Relaxed crystal structures

TiTa2NbB4 (Pmm2), relaxed in r2SCAN:
{"group": "Pmm2", "cell": {"a": 3.13, "b": 3.271, "c": 8.666}, "sites": [["Ti", "1a", 0, 0, 0], ["Ta", "1c", 0.5, 0, 0.2878], ["Ta", "1d", 0.5, 0.5, 0.7942], ["Nb", "1b", 0, 0.5, 0.4999], ["B", "1a", 0, 0, 0.7074], ["B", "1b", 0, 0.5, 0.2002], ["B", "1c", 0.5, 0, 0.5886], ["B", "1d", 0.5, 0.5, 0.0839]]}
